Relaxed structures: Fm-3m Au(111) on P-3m1 SrMg2As2(10-11)

15 cells of Au(111) on 3 of SrMg2As2(10-11), with [10-1] along [2-1-1-3]; the film is strained by +4.0% and −3.8% in the plane and +0.0% along its normal. The learned potential PET-MAD placed the film on the substrate, for up to three pairs of terminations. DFT then relaxed up to 6 Å on each side of the interface, with the rest of the substrate held and the rest of the film rigid, and the same atoms of each slab alone.

The interface (As36Au75Mg36Sr18), relaxed in r2SCAN+rVV10:
165
Lattice="2.201 8.3142 0 -13.2059 0 0 0 0 43.2" pbc="T T F"
Mg -11.007 4.292 6.561
Mg -6.605 4.292 6.561
Mg -2.203 4.292 6.561
As -8.805 5.594 6.974
As -4.403 5.594 6.974
As -0.001 5.594 6.974
Sr -11.007 7.932 7.24
Sr -6.605 7.932 7.24
Sr -2.203 7.932 7.24
As -11.007 1.861 7.473
As -6.605 1.861 7.473
As -2.203 1.861 7.473
Mg -8.805 3.102 8.312
Mg -4.403 3.102 8.312
Mg -0.001 3.102 8.312
Mg -8.805 6.01 9.619
Mg -4.403 6.01 9.619
Mg -0.001 6.01 9.619
As -11.007 7.331 10.367
As -6.605 7.331 10.367
As -2.203 7.331 10.367
Sr -11.007 1.328 10.64
Sr -6.605 1.328 10.64
Sr -2.203 1.328 10.64
As -8.805 3.625 10.909
As -4.403 3.625 10.909
As -0.001 3.625 10.909
Mg -11.005 4.927 11.631
Mg -6.603 4.927 11.631
Mg -2.201 4.927 11.631
Mg -11.005 7.78 13.019
Mg -6.603 7.78 13.019
Mg -2.201 7.78 13.019
As -11.005 0.765 13.778
As -6.603 0.765 13.778
As -2.201 0.765 13.778
Sr -8.804 3.07 14.018
Sr -4.402 3.07 14.018
Sr 0 3.07 14.018
As -11.005 5.376 14.259
As -6.603 5.376 14.259
As -2.201 5.376 14.259
Mg -8.804 6.675 15.018
Mg -4.402 6.675 15.018
Mg 0 6.675 15.018
Mg -11.005 1.213 16.407
Mg -6.603 1.213 16.407
Mg -2.201 1.213 16.407
As -8.804 2.513 17.166
As -4.402 2.513 17.166
As 0 2.513 17.166
Sr -11.005 4.818 17.406
Sr -6.603 4.818 17.406
Sr -2.201 4.818 17.406
As -8.804 7.124 17.647
As -4.402 7.124 17.647
As 0 7.124 17.647
Mg -8.804 0.109 18.406
Mg -4.402 0.109 18.406
Mg 0 0.109 18.406
Mg -8.804 2.961 19.794
Mg -4.402 2.961 19.794
Mg 0 2.961 19.794
As -2.201 4.265 20.508
As -11.005 4.263 20.575
As -6.606 4.266 20.553
Sr -8.808 6.571 20.799
Sr -4.398 6.563 20.79
Sr -0.003 6.568 20.794
As -8.801 0.531 21.017
As -4.403 0.543 21.029
As 0.003 0.537 21.027
Mg -10.996 1.819 21.745
Mg -6.614 1.826 21.718
Mg -2.194 1.833 21.703
Mg -2.205 4.74 23.114
Mg -10.995 4.761 23.219
Mg -6.604 4.768 23.183
As -4.379 6.016 23.974
As -0.043 6.02 23.963
As -8.797 6.063 24.002
Sr -6.585 8.305 24.233
As -10.995 2.29 24.334
As -6.591 2.291 24.305
As -2.201 2.28 24.289
Sr -2.193 8.283 24.265
Sr 2.184 8.278 24.272
Mg -4.382 3.569 24.907
Mg -0.022 3.568 24.943
Mg -8.771 3.573 25.01
Au -1.008 5.935 26.64
Au -8.682 7.027 26.648
Au -3.917 5.507 26.782
Au -10.256 1.56 26.886
Au -7.397 1.998 26.915
Au -1.89 3.147 26.95
Au -2.563 0.353 27.109
Au -6.687 4.822 27.114
Au 1.739 6.598 27.131
Au 0.187 1.065 27.203
Au -5.941 7.564 27.186
Au -3.131 8.156 27.224
Au -4.648 2.601 27.3
Au 0.976 3.833 27.333
Au -9.494 4.407 27.353
Au -2.338 4.871 29.163
Au -11.347 0.336 29.369
Au -8.642 0.972 29.368
Au -5.88 1.47 29.541
Au -3.038 2.063 29.523
Au -0.307 2.664 29.529
Au -7.838 3.666 29.485
Au -5.078 4.301 29.484
Au 0.391 5.456 29.507
Au -10.003 5.982 29.547
Au -7.224 6.474 29.462
Au -4.37 6.998 29.516
Au -1.564 7.569 29.488
Au 1.222 8.186 29.507
Au -10.664 3.094 29.551
Au -7.054 0.338 31.826
Au -4.266 0.892 31.826
Au -1.478 1.446 31.826
Au -11.896 2 31.826
Au -9.108 2.555 31.826
Au -6.32 3.109 31.826
Au -3.532 3.663 31.826
Au -0.744 4.218 31.826
Au -11.163 4.772 31.826
Au -8.375 5.326 31.826
Au -5.587 5.88 31.826
Au -2.799 6.435 31.826
Au -0.011 6.989 31.826
Au -10.429 7.543 31.826
Au -7.641 8.097 31.826
Au -2.662 0.327 34.194
Au 0.126 0.881 34.194
Au -10.292 1.436 34.194
Au -7.505 1.99 34.194
Au -4.717 2.544 34.194
Au -1.929 3.098 34.194
Au 0.859 3.653 34.194
Au -9.559 4.207 34.194
Au -6.771 4.761 34.194
Au -3.983 5.316 34.194
Au -1.195 5.87 34.194
Au 1.593 6.424 34.194
Au -8.825 6.978 34.194
Au -6.037 7.533 34.194
Au -3.249 8.087 34.194
Au -11.481 0.307 36.62
Au -8.693 0.861 36.62
Au -5.905 1.415 36.62
Au -3.118 1.97 36.62
Au -0.33 2.524 36.62
Au -10.748 3.078 36.62
Au -7.96 3.632 36.62
Au -5.172 4.187 36.62
Au -2.384 4.741 36.62
Au 0.404 5.295 36.62
Au -10.014 5.85 36.62
Au -7.226 6.404 36.62
Au -4.438 6.958 36.62
Au -1.65 7.512 36.62
Au 1.138 8.067 36.62

The strained slab of Fm-3m Au(111) alone (Au75), relaxed in r2SCAN+rVV10:
75
Lattice="2.201 8.3142 0 -13.2059 0 0 0 0 23.04" pbc="T T F"
Au -2.558 0.464 6.803
Au 0.229 1.022 6.803
Au -10.188 1.576 6.805
Au -7.399 2.126 6.805
Au -4.611 2.679 6.804
Au -1.824 3.235 6.803
Au 0.963 3.793 6.804
Au -9.454 4.347 6.805
Au -6.666 4.898 6.805
Au -3.879 5.45 6.804
Au -1.092 6.007 6.803
Au 1.695 6.565 6.803
Au -8.723 7.119 6.804
Au -5.934 7.669 6.804
Au -3.146 8.222 6.804
Au -11.425 0.404 9.175
Au -8.637 0.956 9.175
Au -5.848 1.508 9.175
Au -3.06 2.064 9.175
Au -0.273 2.62 9.175
Au -10.691 3.175 9.175
Au -7.903 3.727 9.175
Au -5.115 4.28 9.175
Au -2.327 4.835 9.175
Au 0.46 5.391 9.175
Au -9.959 5.947 9.175
Au -7.171 6.499 9.174
Au -4.382 7.051 9.174
Au -1.594 7.607 9.174
Au 1.194 8.163 9.175
Au -7.067 0.341 11.522
Au -4.279 0.895 11.522
Au -1.491 1.449 11.522
Au -11.909 2.003 11.522
Au -9.121 2.558 11.522
Au -6.333 3.112 11.522
Au -3.545 3.666 11.522
Au -0.757 4.221 11.522
Au -11.175 4.775 11.522
Au -8.387 5.329 11.522
Au -5.599 5.883 11.522
Au -2.811 6.438 11.522
Au -0.024 6.992 11.522
Au -10.442 7.546 11.522
Au -7.654 8.101 11.522
Au -2.675 0.33 13.89
Au 0.113 0.884 13.89
Au -10.305 1.439 13.89
Au -7.517 1.993 13.89
Au -4.729 2.547 13.89
Au -1.941 3.102 13.89
Au 0.847 3.656 13.89
Au -9.571 4.21 13.89
Au -6.784 4.764 13.89
Au -3.996 5.319 13.89
Au -1.208 5.873 13.89
Au 1.58 6.427 13.89
Au -8.838 6.982 13.89
Au -6.05 7.536 13.89
Au -3.262 8.09 13.89
Au -11.494 0.31 16.316
Au -8.706 0.864 16.316
Au -5.918 1.418 16.316
Au -3.13 1.973 16.316
Au -0.342 2.527 16.316
Au -10.76 3.081 16.316
Au -7.972 3.636 16.316
Au -5.184 4.19 16.316
Au -2.397 4.744 16.316
Au 0.391 5.298 16.316
Au -10.027 5.853 16.316
Au -7.239 6.407 16.316
Au -4.451 6.961 16.316
Au -1.663 7.516 16.316
Au 1.125 8.07 16.316
